Relaxed surfaces of MgZrO3 (R-3)

Miller indices refer to the conventional cell with roughly a = 5.4 Å, c = 14.2 Å. A slab's termination, or an adsorbate's site, needn't be the most stable one. Unless it was free, the lattice is the bulk crystal's, which may come from another functional.

A (0001) slab (6 Mg, 18 O and 6 Zr atoms), relaxed in r2SCAN:
30
Lattice="5.3354 0 0 -2.6677 4.6206 0 0 0 28.527" pbc="T T F"
Mg 0 0 8.131
O 1.867 0.089 8.409
O 4.325 1.573 8.409
O 1.811 2.959 8.409
Zr 0 3.08 9.253
Zr 2.668 1.54 9.783
O 0.835 1.678 10.709
O -1.631 3.059 10.709
O 0.797 4.504 10.709
Mg 0 0 11.651
Mg 0 3.08 12.224
O 1.594 0.003 13.111
O 4.536 1.379 13.111
O 1.873 3.239 13.111
Zr 2.668 1.54 13.875
Zr 0 0 14.652
O 3.467 0.161 15.416
O 1.074 1.537 15.416
O 3.462 2.922 15.416
Mg 0 3.08 16.303
Mg 2.668 1.54 16.876
O -0.797 1.657 17.818
O 1.631 3.102 17.818
O -0.835 4.482 17.818
Zr 0 0 18.744
Zr 0 3.08 19.274
O 0.8 1.451 20.118
O -1.811 3.202 20.118
O 1.011 4.588 20.118
Mg 2.668 1.54 20.396

A (10-14) slab (8 Mg, 24 O and 8 Zr atoms), relaxed in r2SCAN:
40
Lattice="5.3354 0 0 0 7.7535 0 0 0 26.1799" pbc="T T F"
O 1.05 6.238 7.565
O 1.905 3.388 8.424
O 3.405 7.436 8.36
Zr 2.465 5.303 8.611
Mg 2.525 1.446 8.836
Zr 5.206 6.927 8.964
Mg 0.097 3.158 9.299
O 4.442 4.934 9.268
O 0.668 1.064 9.423
O 3.742 2.176 10.29
O 1.558 5.946 10.262
O 4.529 7.095 11.135
O 0.774 3.25 11.208
Zr 5.314 1.159 11.485
Mg 5.331 5.174 11.5
Zr 2.661 2.884 11.866
Mg 2.65 6.686 11.898
O 1.851 0.845 12.188
O 3.449 4.704 12.263
O 4.244 1.908 13.047
O 1.092 5.845 13.133
O 1.886 3.049 13.917
O 3.484 6.908 13.992
Mg 2.686 1.067 14.282
Zr 2.675 4.87 14.314
Mg 0.005 2.58 14.68
Zr 0.021 6.594 14.695
O 0.807 0.658 15.045
O 4.561 4.503 14.972
O 3.777 1.807 15.918
O 1.593 5.578 15.89
O 4.668 6.689 16.757
O 0.894 2.82 16.911
Mg 5.238 4.595 16.881
Zr 0.129 0.826 17.215
Mg 2.81 6.307 17.344
Zr 2.87 2.45 17.569
O 1.931 0.318 17.82
O 3.431 4.365 17.756
O 4.286 1.516 18.615

A (01-15) slab (10 Mg, 30 O and 10 Zr atoms), relaxed in r2SCAN:
50
Lattice="5.3354 0 0 2.6677 9.0259 0 0 0 26.7781" pbc="T T F"
O 7.734 8.554 7.39
O 0.949 3.035 7.82
Mg 5.477 4.748 8.146
Zr 5.29 1.339 8.214
O 4.512 6.469 8.456
O 3.52 1.849 8.796
Zr 2.765 7.326 8.902
O 1.698 5.537 9.061
Mg 2.577 3.59 9.236
O 0.841 0.272 9.675
O 4.545 4.281 9.893
Mg 2.709 0.805 10.345
O 6.45 8.055 10.265
Zr 5.368 6.367 10.441
O 1.81 2.755 10.906
O 3.535 6.92 11.033
Zr 5.295 3.343 11.514
O 4.268 1.598 11.634
Mg 2.7 8.827 11.595
O 6.127 5.314 12.01
O 1.905 0.397 12.316
Mg 2.678 5.905 12.681
O 3.719 4.109 12.796
Zr 2.637 2.382 12.907
O 7.201 7.825 13.236
O 6.138 2.963 13.542
Zr 5.366 8.407 13.871
O 4.284 6.679 13.982
Mg 5.325 4.884 14.097
O 3.43 1.366 14.462
O 1.876 5.475 14.768
O 1.067 0.165 15.145
Mg 5.303 1.962 15.183
Zr 2.708 7.446 15.264
O 4.469 3.869 15.745
O 6.193 8.034 15.872
Zr 2.636 4.421 16.337
Mg 2.626 0.957 16.433
O 1.553 2.734 16.513
O 3.459 6.508 16.885
O 4.495 1.491 17.104
Mg 5.426 7.199 17.542
O 6.305 5.252 17.717
Zr 5.238 3.462 17.876
O 4.484 8.94 17.982
O 3.491 4.32 18.322
Zr 5.381 0.424 18.564
Mg 2.526 6.041 18.632
O 7.054 7.754 18.958
O 5.605 2.235 19.388

A (20-25) slab (12 Mg, 36 O and 12 Zr atoms), relaxed in r2SCAN:
60
Lattice="5.3354 0 0 -2.6677 12.1633 0 0 0 26.5813" pbc="T T F"
O 0.943 0.034 7.598
O -1.04 9.298 7.786
Zr -0.314 10.971 8.337
Mg 2.602 8.81 8.546
O 3.354 0.954 8.638
O 1.642 10.454 8.999
Zr 5.119 0.269 9.125
O 1.305 7.366 9.22
O 1.887 4.348 9.51
Mg 2.493 2.424 9.578
O 0.627 1.957 10.065
O -1.191 11.193 10.136
Zr 2.555 6.056 10.185
O 3.464 8.243 10.313
Mg 0.101 3.919 10.372
O -0.8 5.692 10.555
Zr -0.021 7.704 10.755
Mg 2.636 10.087 11.097
O 3.71 2.86 11.18
O 1.808 12.046 11.301
O 0.775 9.349 11.673
O 1.571 6.399 11.864
Mg -0.061 11.449 11.853
Zr -0.035 1.534 12.063
O 0.784 3.651 12.279
O 1.838 1.07 12.672
O -1.574 10.274 12.816
Zr 2.649 3.117 12.914
O -0.785 7.338 12.891
Mg 0.008 5.411 13.004
Mg 2.659 6.752 13.578
O 3.453 4.825 13.69
Zr 0.018 9.047 13.667
O 4.242 1.889 13.766
O 0.829 11.093 13.91
O 1.883 8.512 14.303
Zr 2.703 10.629 14.518
Mg 2.729 0.715 14.728
O 1.097 5.764 14.717
O 1.893 2.815 14.908
O 0.86 0.117 15.28
O -1.042 9.304 15.401
Mg 0.032 2.077 15.485
Zr 2.689 4.459 15.826
O 3.468 6.472 16.026
Mg 2.567 8.244 16.21
O -0.796 3.921 16.269
O 3.858 0.97 16.445
Zr 0.113 6.107 16.397
O 2.041 10.207 16.516
Mg 0.174 9.739 17.004
O 0.781 7.815 17.071
O 1.363 4.797 17.361
Zr -2.452 11.894 17.456
O 1.026 1.71 17.582
O -0.687 11.209 17.943
Mg 0.066 3.353 18.035
Zr 2.982 1.193 18.244
O 3.708 2.865 18.795
O 1.725 12.129 18.983
